Relaxed structures from a DFT study of interstitial H near the interface of Al2O3 on 4H-SiC(0001)

They can include metastable forms and reference structures, such as a clean host or a free molecule. Learned potentials proposed many of the starting structures, and made any amorphous part.

A periodic cell (Al50C75H5O81Si75, charge +1), relaxed in r2SCAN:
286
Lattice="11.0974 0 0 -0.4268 11.0892 0 0.2194 0.2714 24.2736" pbc="T T T"
C 8.172 0.789 0.118
C 10.319 3.068 0.225
C 7.307 3.735 0.217
C 4.274 4.426 0.171
C 6.482 6.645 0.223
C 0.436 8.192 0.21
C 8.678 8.903 0.247
C 5.582 9.619 0.176
C 0.053 0.079 0.286
C 5.168 1.506 0.308
C 3.426 7.494 0.258
C 2.582 10.461 0.278
C 2.205 2.324 0.376
C 1.286 5.223 0.381
C 9.454 5.968 0.426
Si 6.479 0.257 0.802
Si 8.599 2.511 0.796
Si 5.601 3.259 0.842
Si 4.736 6.176 0.761
Si 6.889 8.39 0.786
Si 8.995 10.673 0.849
Si 0.451 1.829 0.884
Si 7.725 5.438 0.905
Si 1.702 7.001 0.867
Si 3.918 9.193 0.89
Si 0.867 9.886 0.882
Si 3.485 1.06 0.977
Si 2.631 4.043 1.003
Si 9.909 7.687 0.988
Si 10.699 4.729 1.057
C 6.463 0.289 2.721
C 8.593 2.514 2.726
C 5.596 3.261 2.747
C 4.73 6.217 2.7
C 6.902 8.431 2.707
C 9.017 10.66 2.748
C 3.466 1.05 2.821
C 0.484 1.796 2.777
C 2.612 4.017 2.847
C 7.726 5.464 2.789
C 1.746 6.96 2.772
C 9.875 7.699 2.84
C 3.884 9.193 2.765
C 0.908 9.917 2.772
C 10.711 4.734 2.884
Si 1.75 0.551 3.415
Si 9.862 1.295 3.392
Si 6.885 2.021 3.364
Si 3.907 2.781 3.433
Si 8.989 4.228 3.434
Si 6.012 4.989 3.386
Si 3.042 5.752 3.414
Si 8.154 7.197 3.406
Si 5.181 7.94 3.353
Si 2.181 8.684 3.408
Si 10.293 9.434 3.415
Si 7.311 10.155 3.373
Si 4.338 10.902 3.406
Si 0.904 3.504 3.46
Si 0.055 6.472 3.46
C 1.754 0.552 5.304
C 9.864 1.298 5.293
C 6.876 2.027 5.274
C 3.897 2.774 5.315
C 0.906 3.507 5.335
C 9.001 4.242 5.32
C 6.015 4.994 5.286
C 3.04 5.74 5.308
C 0.053 6.47 5.336
C 8.153 7.208 5.3
C 5.173 7.945 5.266
C 2.184 8.685 5.302
C 10.293 9.436 5.303
C 7.305 10.158 5.276
C 4.321 10.902 5.295
Si 6.455 0.301 5.911
Si 3.465 1.045 5.922
Si 0.474 1.781 5.935
Si 8.574 2.519 5.926
Si 5.608 3.268 5.918
Si 2.616 4.01 5.936
Si 10.714 4.74 5.945
Si 7.723 5.484 5.925
Si 4.747 6.228 5.923
Si 1.76 6.963 5.944
Si 9.861 7.708 5.929
Si 6.873 8.439 5.918
Si 3.895 9.176 5.919
Si 0.904 9.916 5.929
Si 9.007 10.662 5.917
C 6.444 0.301 7.8
C 3.462 1.049 7.807
C 0.477 1.781 7.819
C 8.57 2.524 7.817
C 5.609 3.275 7.807
C 2.614 4.008 7.823
C 10.715 4.741 7.828
C 7.732 5.492 7.81
C 4.747 6.23 7.817
C 1.758 6.957 7.83
C 9.862 7.712 7.809
C 6.868 8.441 7.811
C 3.889 9.18 7.818
C 0.906 9.911 7.815
C 9.004 10.664 7.804
Si 8.139 0.795 8.438
Si 5.175 1.546 8.422
Si 2.188 2.281 8.443
Si 10.281 3.008 8.437
Si 4.325 4.502 8.44
Si 9.437 5.993 8.446
Si 8.574 8.938 8.441
Si 2.609 10.418 8.446
Si 10.719 11.139 8.433
Si 7.309 3.783 8.455
Si 1.328 5.231 8.457
Si 6.457 6.715 8.46
Si 3.464 7.456 8.454
Si 0.472 8.185 8.45
Si 5.594 9.668 8.46
C 8.117 0.791 10.338
C 5.172 1.561 10.296
C 10.267 2.998 10.322
C 4.322 4.497 10.34
C 9.453 6.01 10.322
C 8.568 8.947 10.324
C 10.72 11.129 10.32
C 2.191 2.288 10.357
C 7.316 3.805 10.377
C 1.325 5.216 10.365
C 6.462 6.711 10.355
C 3.452 7.452 10.358
C 0.48 8.176 10.351
C 5.582 9.664 10.376
C 2.606 10.432 10.354
Si 3.482 1.075 10.948
Si 0.468 1.772 10.905
Si 8.551 2.513 10.896
Si 5.614 3.276 10.924
Si 2.617 4.011 10.941
Si 10.688 4.737 10.945
Si 0.901 9.9 10.943
Si 8.992 10.665 10.912
Si 6.404 0.309 10.974
Si 7.784 5.546 11.036
Si 4.757 6.226 10.952
Si 1.746 6.929 10.962
Si 9.854 7.733 10.961
Si 6.871 8.431 11.007
Si 3.871 9.174 10.955
H 0.488 1.725 12.384
H 4.716 6.196 12.447
O 10.589 4.681 12.531
O 6.188 0.381 12.611
O 3.622 1.163 12.631
O 8.429 2.459 12.564
O 5.593 3.205 12.603
O 2.757 4.024 12.63
O 1.826 6.888 12.636
O 9.747 7.913 12.619
O 6.912 8.292 12.611
O 3.735 9.271 12.618
O 0.882 9.726 12.6
O 9.073 10.749 12.554
O 8.015 5.693 12.681
Al 4.256 10.867 13.457
Al 3.993 2.909 13.553
Al 9.311 4.168 13.633
Al 8.115 7.43 13.563
Al 2.024 8.53 13.633
Al 9.552 1.094 13.749
Al 6.893 2.373 13.738
Al 10.151 9.469 13.672
Al 2.523 5.435 13.896
O 10.29 2.679 14.16
O 10.449 11.154 14.441
O 7.949 1.052 14.607
O 5.103 1.937 14.634
O 7.701 3.792 14.595
O 8.726 8.876 14.636
O 2.716 10.168 14.6
O 3.901 4.409 14.736
O 2.901 7.105 14.715
O 0.496 8.831 14.772
Al 1.079 11.063 14.836
O 2.012 1.697 14.866
Al 0.692 2.832 15.045
O 1.223 4.602 14.958
O 9.684 5.348 14.998
O 5.18 10.434 15.096
O 7.474 6.867 15.254
Al 7.884 5.17 15.717
Al 6.67 11.212 15.776
Al 0.054 5.528 15.952
H 5.441 7.568 15.992
Al 3.825 9.682 16
Al 8.132 8.418 16.237
Al 4.712 1.438 16.262
Al 4.407 4.424 16.42
Al 2.656 7.116 16.43
O 10.975 2.404 16.638
O 0.867 6.966 16.566
Al 0.277 8.689 16.585
O 0.631 10.64 16.607
O 4.844 7.944 16.671
O 6.201 4.422 16.764
O 6.377 1.413 16.887
O 2.541 8.818 16.938
O 7.341 10.03 16.893
O 3.479 11.141 17.003
O 4.02 2.818 17.154
O 9.67 8.519 17.169
O 8.89 5.077 17.283
O 3.202 5.59 17.262
Al 0.251 0.939 17.538
O 0.328 4.75 17.617
Al 6.843 2.974 17.692
Al 10.04 3.575 17.747
O 7.33 7.44 17.744
Al 1.951 10.44 17.866
O 8.524 2.639 18.071
O 1.853 1.1 18.349
Al 5.721 7.772 18.33
Al 1.853 5.163 18.444
Al 8.677 6.461 18.37
O 9.666 11.236 18.522
Al 3.266 2.13 18.601
O 0.606 9.056 18.569
Al 7.115 10.332 18.68
O 5.516 9.485 18.862
Al 9.906 9.099 19.001
O 10.623 2.642 19.233
O 2.355 3.566 19.211
Al 9.15 1.474 19.39
O 6.158 3.471 19.357
O 9.84 7.247 19.421
O 2.672 10.046 19.394
O 7.367 0.821 19.537
O 4.604 1.197 19.465
O 5.374 6.466 19.555
O 8.167 9.302 19.603
O 1.681 6.443 19.689
Al 4.3 10.482 19.69
O 8.153 5.494 19.761
Al 1.787 8.413 19.825
Al 6.49 5.113 19.969
Al 0.99 2.846 20.133
Al 5.913 2.061 20.46
O 3.408 8.144 20.564
Al 9.443 6.284 20.931
O 10.208 9.719 20.895
O 1.516 1.368 21.025
Al 4.413 6.91 21.129
O 9.618 1.171 21.188
O 0.668 4.192 21.193
Al 1.502 5.815 21.445
Al 8.526 9.192 21.404
O 4.528 10.334 21.441
Al 11.152 0.267 21.481
O 1.366 9.052 21.514
O 4.414 2.558 21.595
O 3.414 5.469 21.602
O 11.02 6.837 21.745
O 8.287 7.401 21.698
O 7.205 2.346 21.785
O 6.456 5.153 21.792
O 5.748 7.896 21.859
O 9.248 4.694 22.021
Al 3.026 9.335 22.031
O 7.284 10.371 21.961
Al 2.974 1.44 22.127
Al 8.267 0.954 22.382
Al 7.66 3.957 22.532
Al 5.772 9.614 22.493
Al 3.931 4.061 22.622
Al 6.9 6.794 22.576
Al 0.012 8.497 22.554
Al 10.839 4.206 22.748
O 2.747 10.952 23.019
O 0.392 0.36 23.132
O 3.516 8.006 23.087
O 9.387 9.149 23.098
O 2.595 2.818 23.171
O 1.23 5.255 23.225
H 5.364 1.769 23.488
H 9.723 6.285 23.612

A periodic cell (Al50C75H5O81Si75, charge +1), relaxed in r2SCAN:
286
Lattice="11.0974 0 0 -0.4268 11.0892 0 0.2194 0.2714 24.2736" pbc="T T T"
C 8.176 0.782 0.121
C 10.323 3.059 0.225
C 7.313 3.725 0.227
C 4.277 4.416 0.17
C 6.487 6.636 0.228
C 3.43 7.484 0.235
C 0.435 8.183 0.207
C 5.588 9.613 0.178
C 0.054 0.069 0.284
C 5.171 1.497 0.307
C 8.678 8.893 0.254
C 2.582 10.453 0.27
C 2.208 2.315 0.375
C 1.288 5.213 0.375
C 9.457 5.958 0.429
Si 6.483 0.25 0.803
Si 8.604 2.502 0.799
Si 5.604 3.249 0.841
Si 4.74 6.166 0.756
Si 6.892 8.381 0.791
Si 0.454 1.819 0.882
Si 7.73 5.429 0.91
Si 1.704 6.992 0.855
Si 3.921 9.182 0.877
Si 0.868 9.875 0.878
Si 8.997 10.663 0.85
Si 3.488 1.05 0.972
Si 2.634 4.034 1.001
Si 9.911 7.677 0.99
Si 10.702 4.72 1.054
C 6.467 0.279 2.721
C 8.598 2.504 2.729
C 5.599 3.251 2.748
C 4.733 6.208 2.698
C 6.906 8.42 2.712
C 3.47 1.038 2.818
C 0.488 1.784 2.776
C 2.615 4.007 2.845
C 7.731 5.454 2.794
C 1.752 6.95 2.766
C 9.88 7.687 2.843
C 3.886 9.18 2.757
C 0.911 9.905 2.77
C 9.02 10.648 2.75
C 10.715 4.724 2.884
Si 1.753 0.538 3.412
Si 9.865 1.283 3.391
Si 6.889 2.011 3.363
Si 3.91 2.77 3.429
Si 8.995 4.218 3.436
Si 6.015 4.98 3.386
Si 3.046 5.743 3.411
Si 8.159 7.187 3.411
Si 5.184 7.929 3.351
Si 2.185 8.672 3.404
Si 10.297 9.422 3.415
Si 7.314 10.144 3.374
Si 4.341 10.888 3.4
Si 0.907 3.493 3.458
Si 0.061 6.461 3.46
C 1.757 0.537 5.302
C 9.866 1.284 5.291
C 6.881 2.015 5.273
C 3.901 2.763 5.311
C 0.91 3.494 5.333
C 9.007 4.231 5.323
C 6.019 4.985 5.288
C 3.046 5.73 5.308
C 0.061 6.458 5.34
C 8.161 7.197 5.306
C 5.179 7.933 5.268
C 2.191 8.672 5.302
C 10.299 9.422 5.305
C 7.31 10.145 5.276
C 4.327 10.886 5.29
Si 6.459 0.288 5.907
Si 3.47 1.03 5.911
Si 0.475 1.766 5.926
Si 8.579 2.507 5.925
Si 5.612 3.257 5.912
Si 2.62 3.999 5.931
Si 10.721 4.728 5.947
Si 7.729 5.473 5.927
Si 4.751 6.219 5.927
Si 1.769 6.952 5.948
Si 9.871 7.696 5.935
Si 6.879 8.428 5.921
Si 3.902 9.161 5.921
Si 0.908 9.899 5.93
Si 9.011 10.648 5.916
C 6.45 0.287 7.796
C 3.47 1.033 7.791
C 0.475 1.765 7.808
C 8.575 2.511 7.817
C 5.615 3.264 7.801
C 2.618 3.997 7.82
C 10.723 4.73 7.834
C 7.739 5.48 7.814
C 4.752 6.221 7.827
C 1.77 6.944 7.839
C 9.874 7.698 7.821
C 6.875 8.429 7.818
C 3.896 9.164 7.825
C 0.91 9.889 7.821
C 9.008 10.648 7.803
Si 8.145 0.78 8.432
Si 5.181 1.534 8.408
Si 2.188 2.26 8.411
Si 10.286 2.995 8.436
Si 4.333 4.49 8.433
Si 8.583 8.924 8.448
Si 2.614 10.405 8.437
Si 10.722 11.123 8.428
Si 7.314 3.77 8.454
Si 1.335 5.225 8.461
Si 9.444 5.98 8.453
Si 6.465 6.702 8.466
Si 3.47 7.445 8.478
Si 0.487 8.16 8.473
Si 5.602 9.658 8.466
C 8.124 0.776 10.329
C 5.177 1.551 10.279
C 2.186 2.259 10.305
C 10.272 2.986 10.325
C 4.326 4.483 10.333
C 9.463 5.997 10.33
C 8.58 8.931 10.332
C 2.608 10.422 10.336
C 10.722 11.111 10.314
C 7.319 3.792 10.377
C 1.339 5.206 10.381
C 6.475 6.696 10.361
C 3.467 7.447 10.405
C 0.506 8.14 10.394
C 5.592 9.659 10.388
Si 3.482 1.066 10.906
Si 0.474 1.754 10.895
Si 8.552 2.496 10.888
Si 5.614 3.262 10.921
Si 2.619 3.964 10.872
Si 10.698 4.724 10.949
Si 0.907 9.887 10.934
Si 8.997 10.652 10.915
Si 6.411 0.31 10.972
Si 7.795 5.53 11.038
Si 4.776 6.209 10.97
Si 1.786 6.897 11.048
Si 9.865 7.719 10.985
Si 6.881 8.419 11.014
Si 3.878 9.192 10.971
H 0.516 1.723 12.374
O 8.408 2.427 12.55
O 10.624 4.691 12.543
H 4.755 6.149 12.459
O 6.194 0.431 12.609
O 3.606 1.196 12.577
O 5.571 3.197 12.601
O 2.701 3.887 12.56
O 9.759 7.908 12.641
O 6.926 8.273 12.616
O 3.715 9.375 12.619
O 0.877 9.724 12.582
O 9.072 10.749 12.556
O 8.048 5.665 12.687
O 1.956 6.787 12.783
Al 3.947 2.847 13.518
Al 4.246 10.979 13.48
Al 9.286 4.228 13.625
Al 8.13 7.444 13.589
Al 9.506 1.113 13.741
Al 6.886 2.357 13.713
Al 2.363 5.197 13.735
Al 2.095 8.747 13.677
Al 10.166 9.496 13.697
O 10.225 2.711 14.152
O 10.421 11.211 14.444
O 2.648 10.433 14.54
O 7.911 1.041 14.61
O 5.035 1.879 14.604
O 7.678 3.799 14.574
O 8.737 8.885 14.649
O 3.818 4.444 14.664
O 1.971 1.81 14.838
O 0.521 8.933 14.791
O 1.158 4.605 14.922
O 3.217 7.945 14.897
Al 1.032 11.186 14.886
O 9.668 5.385 15.005
Al 0.604 2.856 15.053
O 5.133 10.412 15.1
O 7.47 6.877 15.265
Al 7.837 5.17 15.715
Al 3.662 9.619 15.837
Al 6.631 11.179 15.774
Al 0.055 5.592 15.93
H 5.356 7.412 16.179
Al 4.691 1.399 16.258
Al 8.145 8.418 16.256
Al 4.36 4.421 16.363
O 0.989 6.994 16.436
Al 2.808 7.236 16.464
O 10.941 2.432 16.646
Al 0.348 8.718 16.608
O 0.619 10.713 16.644
O 6.159 4.414 16.711
O 6.359 1.413 16.869
O 4.771 7.716 16.899
O 7.341 10.025 16.899
O 3.449 11.125 16.978
O 4.004 2.817 17.11
O 2.484 8.894 17.075
O 3.161 5.574 17.18
O 9.708 8.5 17.158
O 8.827 5.062 17.279
Al 0.229 0.986 17.585
O 0.282 4.818 17.591
Al 6.817 2.981 17.669
Al 10.002 3.607 17.737
O 7.337 7.449 17.778
Al 1.966 10.501 17.897
O 8.498 2.649 18.074
O 1.844 1.164 18.378
Al 1.837 5.199 18.399
Al 8.655 6.435 18.382
Al 5.739 7.757 18.436
O 9.641 11.265 18.538
Al 3.278 2.172 18.589
O 0.582 9.066 18.602
Al 7.123 10.338 18.688
O 5.533 9.492 18.9
Al 9.905 9.059 19.003
O 10.615 2.667 19.214
O 2.349 3.609 19.18
O 6.144 3.475 19.345
O 4.609 1.214 19.441
Al 9.133 1.498 19.394
O 9.832 7.218 19.419
O 7.357 0.83 19.548
O 2.633 10.126 19.468
O 5.388 6.451 19.635
O 8.18 9.304 19.61
O 1.688 6.459 19.671
Al 4.295 10.49 19.689
O 8.154 5.462 19.777
Al 1.799 8.433 19.813
Al 6.487 5.094 20.006
Al 0.997 2.854 20.103
Al 5.922 2.053 20.444
O 3.444 8.174 20.519
Al 9.441 6.265 20.937
O 10.216 9.711 20.922
O 1.501 1.385 21.03
O 9.617 1.189 21.188
O 0.67 4.189 21.182
Al 4.396 6.934 21.181
Al 1.494 5.816 21.43
Al 8.53 9.187 21.412
O 4.54 10.354 21.447
Al 11.144 0.276 21.478
O 1.381 9.004 21.519
O 4.408 2.56 21.584
O 3.401 5.478 21.614
O 11.013 6.824 21.743
O 8.288 7.392 21.691
O 7.203 2.346 21.786
O 6.466 5.141 21.823
O 5.76 7.909 21.879
O 9.254 4.679 22.03
Al 3.032 9.349 22.01
O 7.296 10.375 21.964
Al 2.97 1.441 22.115
Al 8.27 0.959 22.383
Al 7.668 3.948 22.546
Al 0.007 8.493 22.545
Al 5.783 9.627 22.493
Al 3.924 4.059 22.618
Al 6.907 6.792 22.582
Al 10.849 4.19 22.742
O 2.735 10.95 23.01
O 0.378 0.34 23.131
O 3.521 7.993 23.055
O 9.379 9.128 23.108
O 2.595 2.812 23.171
O 1.228 5.245 23.22
H 5.367 1.762 23.487
H 9.726 6.275 23.615

A periodic cell (Al50C75H5O81Si75, charge -1), relaxed in r2SCAN:
286
Lattice="11.0974 0 0 -0.4268 11.0892 0 0.2194 0.2714 24.2736" pbc="T T T"
C 8.167 0.788 0.117
C 10.316 3.073 0.225
C 7.303 3.739 0.208
C 4.27 4.433 0.171
C 6.471 6.65 0.212
C 0.421 8.198 0.206
C 5.568 9.625 0.151
C 0.046 0.084 0.288
C 5.165 1.516 0.311
C 3.42 7.519 0.261
C 8.663 8.905 0.26
C 2.579 10.472 0.257
C 2.201 2.329 0.369
C 1.283 5.229 0.37
C 9.449 5.974 0.422
Si 6.472 0.258 0.79
Si 8.596 2.515 0.787
Si 5.598 3.269 0.839
Si 4.727 6.19 0.754
Si 6.873 8.4 0.772
Si 0.449 1.835 0.881
Si 7.719 5.446 0.893
Si 1.696 7.015 0.853
Si 3.912 9.21 0.885
Si 0.866 9.892 0.867
Si 8.989 10.677 0.85
Si 3.48 1.067 0.969
Si 2.628 4.051 0.994
Si 10.696 4.738 1.047
Si 9.902 7.695 0.988
C 6.464 0.303 2.716
C 8.594 2.529 2.721
C 5.597 3.278 2.745
C 4.729 6.235 2.699
C 6.898 8.447 2.702
C 9.019 10.674 2.75
C 3.467 1.065 2.816
C 0.486 1.811 2.775
C 2.612 4.033 2.841
C 7.725 5.479 2.782
C 1.748 6.976 2.766
C 9.876 7.713 2.841
C 3.886 9.214 2.766
C 0.912 9.932 2.765
C 10.713 4.75 2.879
Si 1.753 0.566 3.411
Si 9.864 1.312 3.39
Si 6.887 2.038 3.359
Si 3.908 2.798 3.428
Si 8.991 4.246 3.427
Si 6.011 5.008 3.383
Si 3.043 5.77 3.41
Si 8.153 7.215 3.401
Si 5.18 7.959 3.352
Si 2.185 8.702 3.405
Si 10.297 9.45 3.412
Si 7.312 10.171 3.37
Si 4.34 10.919 3.406
Si 0.906 3.521 3.457
Si 0.059 6.489 3.458
C 1.761 0.575 5.3
C 9.87 1.321 5.289
C 6.882 2.053 5.267
C 3.901 2.798 5.309
C 0.912 3.529 5.331
C 9.007 4.268 5.312
C 6.018 5.021 5.284
C 3.046 5.765 5.305
C 0.063 6.494 5.335
C 8.159 7.232 5.294
C 5.179 7.971 5.267
C 2.193 8.709 5.302
C 10.302 9.459 5.3
C 7.313 10.183 5.273
C 4.329 10.928 5.293
Si 6.464 0.329 5.909
Si 3.472 1.069 5.923
Si 0.481 1.802 5.935
Si 8.581 2.546 5.923
Si 5.612 3.295 5.915
Si 2.623 4.036 5.935
Si 10.722 4.765 5.943
Si 7.729 5.511 5.923
Si 4.751 6.257 5.929
Si 9.87 7.732 5.929
Si 6.881 8.465 5.919
Si 3.904 9.204 5.927
Si 0.912 9.94 5.932
Si 9.017 10.685 5.919
Si 1.772 6.99 5.953
C 6.461 0.339 7.79
C 3.473 1.079 7.802
C 0.486 1.807 7.815
C 8.58 2.558 7.808
C 5.614 3.31 7.799
C 2.624 4.041 7.815
C 10.726 4.771 7.821
C 7.742 5.525 7.803
C 4.754 6.268 7.822
C 1.776 6.992 7.84
C 9.875 7.741 7.805
C 6.883 8.474 7.806
C 3.905 9.219 7.824
C 0.918 9.94 7.812
C 9.022 10.694 7.804
Si 8.158 0.828 8.435
Si 5.188 1.58 8.419
Si 2.198 2.315 8.438
Si 10.293 3.039 8.435
Si 4.332 4.54 8.446
Si 9.449 6.021 8.447
Si 8.59 8.969 8.444
Si 7.315 3.816 8.452
Si 1.338 5.262 8.461
Si 6.468 6.749 8.462
Si 3.483 7.506 8.487
Si 0.485 8.22 8.46
Si 5.618 9.712 8.465
Si 2.616 10.45 8.461
Si 10.739 11.164 8.451
C 8.152 0.833 10.324
C 5.188 1.601 10.283
C 2.201 2.33 10.332
C 10.283 3.031 10.311
C 4.328 4.545 10.341
C 9.466 6.038 10.318
C 6.477 6.752 10.347
C 8.593 8.98 10.321
C 10.752 11.152 10.343
C 7.319 3.842 10.359
C 1.337 5.253 10.359
C 3.483 7.534 10.401
C 0.495 8.211 10.351
C 5.632 9.73 10.364
C 2.611 10.476 10.358
Si 3.492 1.119 10.931
Si 0.487 1.808 10.908
Si 8.563 2.557 10.888
Si 5.615 3.319 10.936
Si 2.624 4.046 10.942
Si 9.019 10.698 10.922
Si 6.445 0.378 10.979
Si 10.7 4.766 10.955
Si 7.791 5.577 11.031
Si 4.774 6.278 10.973
Si 1.769 6.973 10.962
Si 9.873 7.759 10.963
Si 6.894 8.473 11.004
Si 3.928 9.299 11.015
Si 0.935 9.91 11.018
H 0.522 1.787 12.382
O 8.409 2.525 12.535
O 10.568 4.668 12.537
H 4.767 6.231 12.46
O 6.301 0.571 12.619
O 3.622 1.254 12.586
O 5.576 3.243 12.598
O 2.742 4.002 12.62
O 1.801 6.856 12.603
O 9.768 7.908 12.617
O 6.946 8.315 12.6
O 3.945 9.614 12.602
O 9.091 10.758 12.557
O 8.014 5.708 12.668
O 0.919 9.664 12.669
Al 3.979 2.84 13.554
Al 9.267 4.114 13.621
Al 8.134 7.447 13.567
Al 4.334 11.088 13.567
Al 6.888 2.286 13.691
Al 10.245 9.418 13.719
Al 9.589 1.004 13.801
Al 1.9 8.13 13.856
Al 2.474 5.159 14.027
O 10.227 2.623 14.138
O 10.564 11.119 14.415
H 3.287 8.767 14.539
O 8.003 1.007 14.634
O 5.147 1.809 14.56
O 7.666 3.753 14.579
O 8.74 8.909 14.63
O 1.944 1.924 14.76
O 3.881 4.227 14.761
O 2.674 6.704 14.821
O 0.437 8.583 14.821
Al 1.608 0.214 14.894
O 1.125 4.52 15.025
O 9.696 5.233 15.042
O 2.951 10.96 14.951
Al 0.548 2.846 15.09
O 7.598 6.827 15.233
O 5.249 10.429 15.192
Al 7.887 5.117 15.71
Al 6.734 11.174 15.829
Al 0.039 5.496 16.032
Al 3.814 9.516 15.957
Al 4.652 1.08 16.152
Al 8.148 8.37 16.223
Al 4.382 4.241 16.44
Al 2.834 7.056 16.526
Al 0.38 8.557 16.648
O 0.644 10.681 16.586
O 10.879 2.312 16.654
O 6.162 4.317 16.777
O 0.945 6.815 16.782
O 4.493 7.858 16.826
O 2.285 8.824 16.811
O 6.344 1.328 16.873
O 7.413 9.99 16.936
O 3.995 2.58 17.048
O 9.697 8.421 17.157
O 8.83 5.016 17.31
O 3.219 5.405 17.294
O 3.689 10.864 17.338
Al 0.241 0.881 17.572
Al 6.785 2.866 17.671
O 0.257 4.634 17.66
O 7.284 7.406 17.716
Al 9.966 3.502 17.769
Al 1.952 10.361 17.865
O 8.473 2.554 18.095
Al 5.605 7.694 18.185
O 1.853 1.042 18.365
Al 1.802 5.133 18.391
Al 8.624 6.433 18.36
Al 3.26 2.081 18.558
O 0.56 9.021 18.6
O 9.676 11.157 18.564
Al 7.084 10.227 18.705
O 5.532 9.374 18.892
Al 9.879 9.05 18.972
O 2.338 3.515 19.179
O 10.589 2.564 19.251
Al 9.119 1.389 19.397
O 6.143 3.401 19.36
O 9.807 7.201 19.418
O 2.607 9.957 19.444
O 4.548 1.2 19.513
O 5.353 6.385 19.503
Al 4.252 10.473 19.466
O 7.338 0.737 19.559
O 8.18 9.254 19.632
O 1.64 6.384 19.678
O 8.127 5.463 19.772
Al 1.736 8.358 19.843
Al 6.467 5.051 19.933
Al 0.983 2.804 20.104
Al 5.894 1.999 20.465
O 3.337 8.037 20.589
Al 9.424 6.254 20.921
O 1.506 1.341 21.031
Al 4.427 6.842 21.028
O 10.206 9.663 20.957
O 9.6 1.106 21.199
O 0.672 4.145 21.191
O 4.509 10.292 21.322
Al 1.504 5.779 21.419
Al 8.512 9.156 21.418
O 1.355 9.034 21.538
Al 10.726 11.319 21.484
O 4.434 2.546 21.627
O 3.416 5.436 21.597
O 11.008 6.808 21.74
O 8.285 7.365 21.726
O 7.2 2.306 21.792
O 6.438 5.111 21.78
O 5.72 7.842 21.823
O 9.244 4.659 22.019
Al 3.038 9.325 21.952
O 7.262 10.325 21.976
Al 2.988 1.427 22.099
Al 8.249 0.909 22.379
Al 5.713 9.581 22.43
Al 7.651 3.928 22.514
Al -0.014 8.489 22.531
Al 3.94 4.046 22.617
Al 6.87 6.76 22.557
Al 10.841 4.186 22.733
O 2.783 10.952 23.005
O 0.39 0.371 23.138
O 3.544 8.086 23.112
O 9.364 9.139 23.122
O 2.597 2.803 23.166
O 1.229 5.242 23.217
H 5.359 1.782 23.492
H 9.722 6.292 23.608
